CuCdHgGaSe4 (I-4)

This crystal was derived from CuHg2GaSe4 (I-42m; itself a constructed crystal) by replacing 50% of the Hg by Cd in an ordered pattern.

VASP relaxed the cell in r2SCAN, with PBE PAW potentials (Cu, Ga_d, Se, Cd, Hg), a 500 eV cutoff, Gaussian smearing of 0.02 eV. That geometry also served for G0W0@HSE06 (VASP). A copy was also relaxed with PBEsol (Quantum ESPRESSO).

Computing times, on virtual CPUs of a shared Intel Xeon server
Method | k-points | One run
r2SCAN (VASP) | 6×6×6 | not given
r2SCAN (GPAW) | 6×6×6 | 9.6 min on 8 CPUs
PBEsol (Quantum ESPRESSO) | 6×6×6 | not given
mBJ (VASP) | 6×6×6 | not given
LMBJ (VASP) | 6×6×6 | not given
B1WC (VASP) | 4×4×4 | not given
HSE06 (VASP) | 4×4×4 | not given
G0W0@HSE06 (VASP) | 3×3×3 | not given
evGW0@r2SCAN (VASP) | 3×3×3 | not given
One run is the wall time to compute the 8-atom cell from scratch, at fixed geometry with those k-points, plus any analysis of its bands, orbitals and charges, which differs between methods.

The G0W0@HSE06 gap is rough, as its basis and k-mesh aren't fully converged. Spin-orbit coupling is left out of the properties listed below, though the crystal holds Hg.

data_CuCdHgGaSe4
_symmetry_space_group_name_H-M 'I-4'
_symmetry_Int_Tables_number 82
_cell_length_a 5.832
_cell_length_b 5.832
_cell_length_c 11.931
_cell_angle_alpha 90
_cell_angle_beta 90
_cell_angle_gamma 90
loop_
_atom_site_label
_atom_site_fract_x
_atom_site_fract_y
_atom_site_fract_z
Cu1 0 0 0
Ga1 0 0 0.5
Se1 0.2515 0.248 0.1093
Cd1 0.5 0 0.25
Hg1 0 0.5 0.25

Cd has 4 Se at 2.65 Å; Ga has 4 Se at 2.44 Å; Cu has 4 Se at 2.44 Å.

At 0 K, the machine-learned potential PET-OMAD-S finds no imaginary vibration in a supercell of 64 atoms.

Property | r2SCAN | G0W0@HSE06 | PBEsol
Band gap (eV) | 0.20 | 0.89 | 0.00
Formation energy (eV/atom) | −0.519 | n/a | −0.398
Volume per atom (Å³) | 25.37 | n/a | 24.75

The r2SCAN gap is so narrow that the bands may be crossed or inverted. The self-consistent evGW0@r2SCAN in the program VASP gives a band gap of 0.45 eV.